Relaxed surfaces of Ca4GeTe2 (I-42d)

Miller indices refer to the conventional cell with roughly a = 9.2 Å, c = 9.5 Å. A slab's termination, or an adsorbate's site, needn't be the most stable one. Unless it was free, the lattice is the bulk crystal's, which may come from another functional.

A (100) slab (24 Ca, 6 Ge and 12 Te atoms), relaxed in r2SCAN+rVV10 with the first 16 atoms held:
42
Lattice="9.2216 0 0 0 9.4945 0 0 0 28.8523" pbc="T T F"
Ca 5.216 5.135 12.121
Ca 8.616 6.733 12.121
Te 8.207 3.56 12.688
Te 5.625 8.308 12.688
Ca 8.616 0.388 13.256
Ca 5.216 1.986 13.256
Te 2.305 1.187 13.979
Ca 1.738 4.36 14.389
Ca 2.873 7.508 14.389
Ge 4.611 4.747 14.994
Ge 0 7.121 14.994
Ca 7.484 4.36 15.599
Ca 6.349 7.508 15.599
Te 6.916 1.187 16.008
Ca 0.605 0.388 16.732
Ca 4.006 1.986 16.732
Te 1.035 3.943 8.026
Te 3.577 7.925 8.023
Ca 2.307 1.187 8.183
Ca 3.96 4.861 8.772
Ca 0.652 7.006 8.773
Te 6.916 5.934 9.478
Ca 7.577 2.854 9.668
Ca 6.257 9.014 9.668
Ge 0.049 0.168 10.229
Ge 4.566 2.206 10.23
Ca 1.717 2.842 11.057
Ca 2.895 9.025 11.054
Te 2.306 5.934 11.51
Te 1.012 3.648 17.261
Te 3.638 8.328 17.263
Ca 3.891 5.285 17.758
Ca 0.447 6.749 18.14
Ca 7.481 2.585 18.862
Te 6.805 5.748 18.878
Ca 6.444 8.953 19.169
Ge 0.031 0.25 19.567
Ge 4.638 1.894 19.751
Ca 1.801 2.705 20.055
Ca 2.726 8.927 20.167
Te 2.441 5.818 20.634
Ca 5.052 4.356 21.091

A (001) slab (24 Ca, 6 Ge and 12 Te atoms), relaxed in r2SCAN+rVV10:
42
Lattice="9.2216 0 0 0 9.2216 0 0 0 29.2617" pbc="T T F"
Te 2.149 5.747 7.469
Ca 8.621 6.659 8.31
Ca 0.939 2.998 8.361
Ge 9.21 0.244 8.949
Ca 2.666 8.529 8.979
Ca 6.481 0.624 9.336
Te 3.808 2.245 9.691
Te 5.595 6.965 9.717
Ca 2.851 5.225 10.516
Ca 6.26 4.117 10.773
Ge 9.163 4.639 10.994
Ca 0.53 1.771 11.468
Ca 8.619 7.536 11.522
Te 2.316 8.223 12.257
Te 6.886 1.029 12.399
Ca 3.959 1.767 13.002
Ca 5.203 7.487 13.021
Ge 4.614 4.626 13.377
Ca 7.494 4.011 13.815
Ca 1.773 5.234 13.79
Te 1.042 2.305 14.631
Te 8.229 6.916 14.631
Ca 7.494 0.6 15.447
Ca 1.773 8.599 15.472
Ge 4.614 9.206 15.884
Ca 5.203 6.346 16.241
Ca 3.959 2.844 16.26
Te 6.886 3.581 16.863
Te 2.316 5.609 17.005
Ca 8.619 6.296 17.74
Ca 0.53 2.84 17.793
Ge 9.163 9.193 18.267
Ca 6.26 0.493 18.488
Ca 2.851 8.607 18.746
Te 5.595 6.868 19.545
Te 3.808 2.366 19.571
Ca 6.481 3.987 19.926
Ge 9.21 4.366 20.313
Ca 2.666 5.304 20.283
Ca 0.939 1.613 20.901
Ca 8.621 7.173 20.951
Te 2.149 8.085 21.793

A (100) slab (24 Ca, 6 Ge and 12 Te atoms), relaxed in r2SCAN+rVV10 with the first 17 atoms held:
42
Lattice="9.2216 0 0 0 9.4945 0 0 0 28.4429" pbc="T T F"
Te 2.305 1.187 11.711
Ca 1.738 4.36 12.121
Ca 2.873 7.508 12.121
Ge 4.611 4.747 12.726
Ge 0 7.121 12.726
Ca 7.484 4.36 13.331
Ca 6.349 7.508 13.331
Te 6.916 1.187 13.741
Ca 0.605 0.388 14.464
Ca 4.006 1.986 14.464
Te 1.015 3.56 15.031
Te 3.596 8.308 15.031
Ca 4.006 5.135 15.599
Ca 0.605 6.733 15.599
Te 6.916 5.934 16.322
Ca 7.484 2.761 16.732
Ca 6.349 9.107 16.732
Ca 7.447 2.684 7.647
Ca 6.385 9.184 7.647
Ge 9.146 0.312 8.153
Ge 4.686 2.061 8.153
Ca 1.878 2.807 8.661
Ca 2.733 9.061 8.661
Te 2.305 5.934 9.09
Ca 5.098 5.019 9.856
Ca 8.734 6.85 9.856
Te 8.175 3.755 10.371
Te 5.658 8.113 10.371
Ca 8.605 0.508 11.014
Ca 5.227 1.866 11.014
Ge 4.617 2.38 17.29
Ge 9.215 9.488 17.29
Ca 1.815 2.834 18.098
Ca 2.796 9.034 18.098
Te 2.305 5.934 18.329
Ca 5.225 5.141 18.908
Ca 8.607 6.727 18.908
Te 7.791 3.69 19.898
Te 6.042 8.178 19.898
Ca 8.694 0.725 20.001
Ca 5.138 1.648 20.001
Te 2.305 1.187 20.787

A (101) slab (32 Ca, 8 Ge and 16 Te atoms), relaxed in r2SCAN+rVV10 with the first 18 atoms held:
56
Lattice="8.0657 0 0 2.4774 15.1325 0 0 0 28.25" pbc="T T F"
Ca 7.463 2.538 12.349
Ca 6.023 6.305 12.322
Ca 4.669 10.104 12.349
Ca 3.229 13.871 12.322
Te 2.358 1.167 13.397
Ca 3.139 4.17 13.435
Te 7.63 8.733 13.397
Ca 8.41 11.737 13.435
Te 3.597 7.496 14.125
Te 8.869 15.062 14.125
Ca 8.702 5.914 14.815
Ca 5.908 13.48 14.815
Te 6.154 4.141 14.853
Te 3.36 11.708 14.853
Ca 0.401 1.839 15.901
Ca 4.433 1.793 15.928
Ca 1.639 9.359 15.928
Ca 5.672 9.405 15.901
Te 0.761 3.768 7.437
Te 3.918 0.219 8.187
Ca 6.498 1.916 8.299
Te 8.976 8.029 8.272
Ca 3.472 9.449 8.514
Ca 2.844 5.584 9.15
Ca 7.213 5.687 9.232
Ca 4.37 13.46 9.312
Ca 8.376 13.239 9.374
Ca 1.877 2.212 9.842
Ge 7.76 0.19 10.146
Ge 4.923 7.755 10.104
Ca 7.202 9.664 10.185
Te 4.891 3.539 10.626
Te 2.13 11.124 10.766
Ca 4.744 0.281 11.461
Ca 1.976 7.73 11.508
Ge 6.21 12.527 11.523
Ge 0.887 5.017 11.654
Ge 2.193 4.098 16.57
Ca 4.431 5.996 16.746
Ge 7.405 11.69 16.759
Ca 9.684 13.701 16.785
Te 7.584 7.394 17.563
Te 4.643 14.901 17.575
Ge 6.153 1.249 18.087
Ge 3.39 8.88 18.146
Ca 4.366 11.682 18.119
Ca 7.314 3.994 18.327
Ca 7.319 13.979 18.92
Ca 3.449 2.703 18.995
Ca 8.908 10.253 18.952
Ca 2.053 6.091 19.06
Ca 5.474 8.043 19.734
Ca 0.123 0.715 19.95
Te 4.928 5.19 19.936
Te 10.082 12.796 20.066
Te 1.07 3.52 20.779

A (103) slab (32 Ca, 8 Ge and 16 Te atoms), relaxed in r2SCAN+rVV10 with the first 25 atoms held:
56
Lattice="9.2216 0 0 4.6108 14.6243 0 0 0 27.3471" pbc="T T F"
Te 11.527 8.788 11.847
Ge 4.611 12.575 11.803
Ca 6.349 3.529 11.988
Ca 9.827 5.925 11.985
Ca 7.484 13.273 11.973
Te 5.625 0.516 12.177
Ca 2.873 2.384 12.381
Ca 5.216 9.731 12.369
Ca 10.959 12.128 12.366
Te 6.916 6.869 12.506
Ge 9.222 3.082 12.551
Ca 4.006 6.444 13.497
Te 8.207 10.779 13.674
Ca 8.616 0.49 13.85
Te 2.305 0.066 14.841
Ge 4.611 3.853 14.796
Ca 7.484 4.551 14.966
Ca 10.959 9.431 14.981
Ca 5.216 11.827 14.978
Te 10.236 6.418 15.17
Ca 5.216 1.009 15.362
Ca 1.738 3.406 15.359
Ca 7.484 8.286 15.374
Ge 4.611 8.984 15.544
Te 11.527 12.771 15.5
Te 12.684 13.587 7.723
Ca 8.369 9.346 7.758
Te 6.914 2.924 8.923
Te 5.365 9.128 8.883
Ca 9.885 14.535 8.91
Ge 9.218 6.848 9.001
Ca 6.124 12.479 8.996
Ca 2.737 7.362 9.136
Ca 9.878 3.823 9.319
Ca 6.506 6.048 9.303
Ca 11.984 11.18 9.333
Te 2.371 0.959 9.55
Ge 9.02 11.705 9.619
Ca 8.612 0.587 10.368
Te 3.619 4.927 10.685
Ca 8.628 9.145 10.958
Ca 8.642 12.383 16.379
Te 8.273 2.071 16.809
Ca 4.001 6.209 16.751
Ca 12.112 10.547 17.78
Ge 9.234 9.827 17.88
Ca 1.928 0.92 17.993
Ca 5.278 3.118 18.019
Te 6.795 6.095 18.016
Ca 9.709 6.841 18.218
Ca 6.355 9.263 18.249
Ca 11.962 14.217 18.214
Ge 4.612 0.112 18.389
Te 2.358 4.23 18.572
Te 5.405 12.365 18.623
Ca 8.483 12.29 19.662
